Relaxed point defects in Se3Sn2Mg5I8 (P-3m1)

Each is one defect in a periodic cell, named by the atoms that it adds and removes. Nearby atoms may have rearranged, and its site needn't be the most stable one. Unless it was free, the lattice is the bulk crystal's, which may come from another functional.

One interstitial H atom (HI72Mg45Se27Sn18, charge +1), relaxed in r2SCAN+rVV10:
163
Lattice="12.4212 0 0 6.2106 10.7571 0 0 0 37.7057" pbc="T T T"
Se 4.156 0.007 0.001
Se 2.105 3.606 0.014
Se 8.299 7.183 0.009
Se 12.44 7.183 -0.002
Se 6.256 3.573 0.071
Se 16.574 7.212 0.068
Sn 12.631 2.517 1.558
Sn 8.194 2.437 1.733
Sn 16.562 9.451 1.727
Sn 4.165 2.382 1.822
Sn 6.225 5.977 1.841
Sn 10.347 5.977 1.785
Sn 14.502 5.994 1.821
Sn 8.276 9.559 1.791
Sn 12.407 9.551 1.764
H 10.987 1.538 2.619
Se 2.042 1.22 3.594
Se 6.22 1.207 3.608
Se 12.429 4.742 3.591
Se 4.158 4.79 3.611
Se 8.299 4.775 3.611
Se 6.209 8.384 3.611
Se 10.36 8.375 3.608
Se 14.503 8.366 3.609
Se 10.344 1.196 3.94
Mg 4.112 0.013 5.073
Mg 6.225 3.584 5.116
Mg 14.485 3.579 5.109
Mg 12.42 7.14 5.075
Mg 4.148 7.174 5.117
Mg 8.274 7.169 5.084
Mg 0.051 0.008 5.178
Mg 10.389 3.63 5.168
Mg 14.337 10.659 5.162
I 4.146 2.382 6.742
I 14.49 5.976 6.746
I 8.276 2.357 6.762
I 12.471 2.418 6.83
I 6.219 5.974 6.752
I 10.345 5.985 6.758
I 12.356 9.519 6.775
I 8.29 9.553 6.76
I 16.532 9.557 6.763
I 2.081 1.195 10.313
I 6.214 1.192 10.304
I 10.36 1.199 10.305
I 4.14 4.786 10.302
I 8.284 4.781 10.308
I 12.429 4.794 10.316
I 6.217 8.37 10.303
I 10.357 8.366 10.319
I 14.491 8.372 10.313
Mg 0.003 0 11.993
Mg 4.143 0.003 11.996
Mg 8.285 0.003 11.99
Mg 2.074 3.587 11.993
Mg 6.21 3.585 11.985
Mg 10.354 3.586 11.992
Mg 4.142 7.172 11.989
Mg 8.28 7.17 11.994
Mg 12.426 7.172 12.003
I 4.144 2.39 13.642
I 8.279 2.389 13.638
I 12.422 2.388 13.645
I 6.21 5.975 13.639
I 10.345 5.972 13.646
I 14.497 5.973 13.649
I 8.28 9.558 13.644
I 12.422 9.569 13.643
I 16.56 9.559 13.64
I 2.072 1.197 17.184
I 6.215 1.202 17.19
I 10.353 1.197 17.183
I 4.148 4.781 17.191
I 8.284 4.784 17.192
I 12.426 4.784 17.184
I 6.212 8.369 17.183
I 10.356 8.371 17.184
I 14.497 8.37 17.184
Mg -0.001 0 18.857
Mg 4.14 0.001 18.857
Mg 8.281 -0.001 18.857
Mg 2.071 3.585 18.857
Mg 6.211 3.586 18.864
Mg 10.352 3.583 18.858
Mg 8.279 7.174 18.858
Mg 12.421 7.171 18.852
Mg 16.561 7.172 18.857
I 4.136 2.386 20.534
I 8.276 2.384 20.532
I 12.42 2.387 20.533
I 6.203 5.974 20.531
I 10.349 5.974 20.525
I 14.484 5.975 20.527
I 8.279 9.561 20.532
I 12.418 9.554 20.526
I 16.558 9.56 20.531
I 2.075 1.2 24.075
I 6.218 1.201 24.075
I 10.361 1.202 24.076
I 4.147 4.786 24.077
I 8.285 4.786 24.075
I 12.428 4.788 24.079
I 6.218 8.373 24.076
I 10.36 8.371 24.079
I 14.498 8.372 24.076
Mg 0.003 0.003 25.731
Mg 4.143 0.004 25.73
Mg 8.285 0.003 25.73
Mg 2.073 3.587 25.731
Mg 6.214 3.588 25.733
Mg 10.354 3.588 25.731
Mg 4.144 7.174 25.73
Mg 8.283 7.174 25.73
Mg 12.427 7.174 25.733
I 4.14 2.388 27.419
I 8.283 2.391 27.42
I 12.423 2.389 27.42
I 6.212 5.977 27.419
I 10.351 5.975 27.417
I 14.493 5.975 27.418
I 8.28 9.562 27.419
I 12.423 9.563 27.418
I 16.563 9.563 27.418
I 4.169 4.8 30.941
I 2.103 1.206 30.968
I 6.241 1.21 30.961
I 10.377 1.213 30.951
I 8.313 4.805 30.957
I 12.448 4.808 30.967
I 6.246 8.382 30.957
I 10.38 8.386 30.955
I 14.514 8.387 30.959
Mg 0.013 0.02 32.606
Mg 4.18 0.01 32.597
Mg 8.317 0.022 32.617
Mg 2.099 3.602 32.59
Mg 6.249 3.599 32.586
Mg 10.375 3.589 32.607
Mg 4.17 7.199 32.585
Mg 8.32 7.194 32.583
Mg 12.447 7.202 32.596
Se 4.154 2.444 34.105
Se 8.293 2.401 34.101
Se 12.44 2.399 34.101
Se 6.194 5.959 34.097
Se 10.366 5.972 34.105
Se 14.55 5.96 34.105
Se 8.287 9.574 34.105
Se 12.438 9.569 34.108
Se 16.581 9.564 34.102
Sn 4.209 4.824 35.758
Sn 2.112 1.189 35.87
Sn 6.267 1.201 35.929
Sn 10.388 1.222 35.9
Sn 8.354 4.819 35.917
Sn 12.432 4.831 35.869
Sn 6.274 8.425 35.92
Sn 14.519 8.421 35.925
Sn 10.396 8.399 35.968
Se 0.04 0.011 37.665
Se 8.278 -0.001 37.671
Se 10.384 3.617 37.668

One interstitial H atom (HI72Mg45Se27Sn18, charge -1), loosely relaxed in r2SCAN+rVV10:
163
Lattice="12.4212 0 0 6.2106 10.7571 0 0 0 37.7057" pbc="T T T"
Se 4.106 0.016 0.007
Se 8.318 0.008 0.01
Se 2.068 3.55 0.007
Se 10.366 3.549 0.018
Se 4.165 7.202 0.013
Se 8.258 7.205 0.019
Se 12.423 7.173 0.016
Sn 4.14 2.388 1.771
Sn 8.272 2.386 1.772
Sn 14.466 5.949 1.796
Sn 6.205 5.968 1.773
Sn 10.347 5.967 1.796
Sn 12.391 9.549 1.796
Sn 16.713 9.643 1.814
Sn 12.411 2.061 1.86
Sn 8.008 9.707 1.857
H 0.047 0.032 2.397
Se 6.221 1.204 3.644
Se 4.151 4.79 3.642
Se 8.286 4.788 3.637
Se 12.434 4.804 3.618
Se 10.37 8.375 3.615
Se 14.509 8.381 3.596
Se 2.244 1.296 3.675
Se 10.21 1.274 3.685
Se 6.206 8.212 3.687
Mg 18.62 10.75 4.909
Mg 12.419 7.171 5.015
Mg 4.191 0.004 5.091
Mg 2.097 3.631 5.089
Mg 6.211 3.587 5.1
Mg 10.334 3.623 5.086
Mg 8.303 7.142 5.087
Mg 16.539 7.141 5.093
Mg 14.451 10.756 5.092
I 12.424 2.366 6.699
I 8.262 9.576 6.703
I 16.57 9.57 6.72
I 4.159 2.403 6.816
I 8.263 2.402 6.809
I 6.211 5.957 6.808
I 10.356 5.981 6.778
I 14.48 5.985 6.782
I 12.421 9.544 6.781
I 2.072 1.198 10.284
I 6.213 1.193 10.293
I 10.356 1.197 10.284
I 4.139 4.786 10.293
I 8.284 4.784 10.294
I 12.424 4.777 10.285
I 6.214 8.371 10.283
I 10.348 8.372 10.284
I 14.498 8.371 10.287
Mg -0.001 -0.001 11.942
Mg 4.138 0 11.945
Mg 8.281 0 11.944
Mg 2.069 3.584 11.945
Mg 6.208 3.584 11.942
Mg 10.35 3.583 11.944
Mg 4.141 7.171 11.945
Mg 8.278 7.171 11.945
Mg 12.419 7.17 11.94
I 4.133 2.385 13.632
I 8.274 2.386 13.63
I 12.415 2.385 13.632
I 6.206 5.97 13.63
I 10.348 5.972 13.63
I 14.483 5.973 13.63
I 8.274 9.557 13.633
I 12.415 9.555 13.63
I 16.555 9.558 13.631
I 2.072 1.197 17.183
I 6.213 1.202 17.186
I 10.355 1.198 17.183
I 4.146 4.783 17.186
I 8.284 4.783 17.185
I 12.429 4.781 17.181
I 6.214 8.37 17.184
I 10.355 8.373 17.181
I 14.495 8.37 17.181
Mg 12.421 7.17 18.848
Mg 0 0 18.853
Mg 4.141 0.001 18.854
Mg 8.281 -0.001 18.852
Mg 2.072 3.585 18.853
Mg 6.212 3.586 18.858
Mg 10.351 3.585 18.853
Mg 8.281 7.172 18.853
Mg 16.561 7.172 18.853
I 4.137 2.388 20.525
I 8.278 2.384 20.525
I 12.418 2.388 20.522
I 6.204 5.975 20.524
I 10.349 5.974 20.52
I 14.486 5.974 20.519
I 8.277 9.559 20.522
I 12.42 9.556 20.519
I 16.56 9.56 20.522
I 2.074 1.199 24.078
I 6.217 1.201 24.081
I 10.358 1.199 24.08
I 4.147 4.785 24.08
I 8.284 4.785 24.078
I 12.426 4.788 24.081
I 6.216 8.372 24.079
I 10.358 8.372 24.08
I 14.497 8.372 24.079
Mg 0 0 25.764
Mg 4.14 0.001 25.762
Mg 8.283 0 25.762
Mg 2.07 3.586 25.762
Mg 6.212 3.587 25.764
Mg 10.353 3.586 25.762
Mg 4.141 7.173 25.763
Mg 8.283 7.173 25.762
Mg 12.423 7.173 25.763
I 4.136 2.387 27.413
I 8.281 2.386 27.413
I 12.419 2.386 27.418
I 6.209 5.976 27.414
I 10.35 5.974 27.412
I 14.488 5.973 27.412
I 8.277 9.56 27.417
I 12.417 9.56 27.411
I 16.557 9.559 27.418
I 6.215 1.186 30.925
I 4.136 4.79 30.927
I 8.293 4.788 30.933
I 2.075 1.199 30.956
I 10.354 1.198 30.954
I 12.427 4.79 30.952
I 6.216 8.369 30.953
I 10.361 8.368 30.952
I 14.49 8.365 30.954
Mg 4.157 0.001 32.645
Mg 8.266 0.003 32.646
Mg 2.08 3.599 32.645
Mg 6.212 3.585 32.618
Mg 10.345 3.599 32.648
Mg 4.137 7.157 32.646
Mg 8.29 7.159 32.648
Mg 12.422 7.171 32.666
Mg 6.21 10.756 32.65
Se 8.243 2.405 34.05
Se 4.18 2.412 34.05
Se 12.418 2.404 34.071
Se 6.208 5.936 34.05
Se 10.357 5.976 34.092
Se 14.484 5.971 34.094
Se 8.293 9.549 34.07
Se 16.539 9.547 34.07
Se 12.416 9.555 34.094
Sn 2.108 1.222 35.879
Sn 6.221 1.204 35.944
Sn 10.332 1.23 35.871
Sn 4.148 4.79 35.944
Sn 6.226 8.336 35.87
Sn 8.304 4.799 35.959
Sn 12.434 4.766 35.967
Sn 10.34 8.392 35.967
Sn 14.524 8.39 35.957
Se 12.421 0.002 37.368
Se 6.22 3.593 37.654

One interstitial H atom (HI72Mg45Se27Sn18, atomic moments summing to 0.6 μB), loosely relaxed in r2SCAN+rVV10:
163
Lattice="12.4212 0 0 6.2106 10.7571 0 0 0 37.7057" pbc="T T T"
Se 4.159 0.007 0.008
Se 8.298 0.012 0.007
Se 6.243 3.591 0.028
Se 10.426 3.599 0
Se 8.3 7.182 0.002
Se 12.438 7.183 0.008
Se 16.575 7.202 0.036
Sn 12.654 2.533 1.587
Sn 4.164 2.395 1.794
Sn 8.292 2.362 1.832
Sn 6.2 5.97 1.791
Sn 10.349 5.955 1.781
Sn 14.511 5.992 1.793
Sn 8.26 9.573 1.779
Sn 12.414 9.557 1.785
Sn 16.541 9.584 1.831
H 11.362 1.733 2.571
Se 2.013 1.207 3.589
Se 6.184 1.208 3.623
Se 12.392 4.721 3.594
Se 4.151 4.79 3.611
Se 8.28 4.773 3.628
Se 14.489 8.336 3.619
Se 6.198 8.38 3.626
Se 10.359 8.373 3.611
Se 10.077 1.05 3.864
Mg 4.083 0.004 5.054
Mg 10.283 3.526 5.115
Mg 6.204 3.58 5.103
Mg 14.452 3.565 5.06
Mg 12.39 7.124 5.055
Mg 8.267 7.167 5.08
Mg 16.55 7.171 5.102
Mg 18.542 10.735 5.111
Mg 14.358 10.683 5.257
I 4.095 2.377 6.737
I 10.327 5.944 6.744
I 14.452 5.946 6.737
I 8.236 9.56 6.739
I 12.383 2.366 6.761
I 6.19 5.968 6.76
I 12.325 9.504 6.79
I 16.52 9.49 6.849
I 8.196 2.393 6.853
I 2.076 1.201 10.301
I 6.209 1.195 10.309
I 10.355 1.202 10.308
I 4.142 4.786 10.299
I 8.286 4.79 10.308
I 12.425 4.785 10.305
I 6.222 8.368 10.311
I 10.351 8.367 10.311
I 14.491 8.368 10.314
Mg 0.002 0.001 11.982
Mg 4.139 0 11.985
Mg 8.281 0.002 11.984
Mg 2.072 3.587 11.98
Mg 6.21 3.588 11.979
Mg 10.352 3.588 11.983
Mg 4.143 7.172 11.982
Mg 8.281 7.171 11.989
Mg 12.421 7.171 11.986
I 4.136 2.389 13.657
I 8.278 2.388 13.658
I 12.42 2.388 13.656
I 6.205 5.973 13.66
I 10.349 5.973 13.662
I 14.491 5.972 13.658
I 8.278 9.56 13.66
I 12.417 9.561 13.661
I 16.557 9.558 13.659
I 2.072 1.197 17.184
I 6.214 1.203 17.189
I 10.355 1.198 17.184
I 4.147 4.783 17.189
I 8.284 4.784 17.19
I 12.427 4.784 17.184
I 6.214 8.37 17.184
I 10.356 8.373 17.183
I 14.496 8.371 17.182
Mg 0 0 18.854
Mg 4.141 0.001 18.856
Mg 8.281 0 18.854
Mg 2.072 3.585 18.855
Mg 6.212 3.587 18.861
Mg 10.352 3.585 18.855
Mg 4.14 7.173 18.855
Mg 8.281 7.173 18.855
Mg 12.422 7.172 18.851
I 4.137 2.388 20.529
I 8.278 2.385 20.528
I 12.418 2.388 20.524
I 6.205 5.976 20.528
I 10.349 5.975 20.523
I 14.486 5.975 20.523
I 8.278 9.56 20.525
I 12.418 9.557 20.523
I 16.56 9.56 20.524
I 2.073 1.197 24.058
I 6.215 1.194 24.055
I 10.355 1.197 24.057
I 4.142 4.784 24.058
I 8.283 4.782 24.056
I 12.426 4.781 24.058
I 6.213 8.368 24.058
I 10.355 8.368 24.056
I 14.495 8.368 24.057
Mg 2.07 3.583 25.734
Mg 6.21 3.583 25.731
Mg 10.352 3.584 25.731
Mg 4.14 7.17 25.732
Mg 8.282 7.169 25.73
Mg 12.423 7.17 25.734
Mg 6.21 10.755 25.732
Mg 10.351 10.754 25.73
Mg 14.492 10.754 25.73
I 4.139 2.383 27.408
I 8.278 2.384 27.404
I 12.418 2.385 27.411
I 6.208 5.972 27.405
I 10.35 5.971 27.408
I 14.491 5.971 27.413
I 8.279 9.556 27.407
I 12.418 9.559 27.41
I 16.557 9.557 27.409
I 8.34 4.795 30.941
I 6.25 8.402 30.939
I 2.116 1.221 30.97
I 6.256 1.217 30.958
I 10.389 1.214 30.964
I 4.194 4.809 30.963
I 12.469 4.804 30.965
I 10.396 8.392 30.959
I 14.533 8.393 30.962
Mg 0.033 0.016 32.631
Mg 4.19 0.026 32.635
Mg 8.316 0.019 32.64
Mg 2.118 3.612 32.635
Mg 6.273 3.615 32.621
Mg 10.387 3.601 32.632
Mg 4.199 7.205 32.623
Mg 8.33 7.195 32.603
Mg 12.468 7.195 32.636
Se 4.193 2.423 34.087
Se 8.306 2.405 34.102
Se 12.446 2.399 34.101
Se 6.329 6.035 34.055
Se 10.385 5.98 34.1
Se 14.542 5.997 34.092
Se 8.303 9.579 34.1
Se 12.444 9.572 34.107
Se 16.591 9.568 34.103
Sn 2.14 1.227 35.886
Sn 6.257 1.229 35.939
Sn 10.405 1.229 35.932
Sn 4.236 4.838 35.894
Sn 8.337 4.818 35.926
Sn 12.484 4.83 35.885
Sn 6.273 8.407 35.924
Sn 10.395 8.395 35.942
Sn 14.538 8.399 35.942
Se 2.269 3.692 37.541
Se 0.056 0.057 37.693
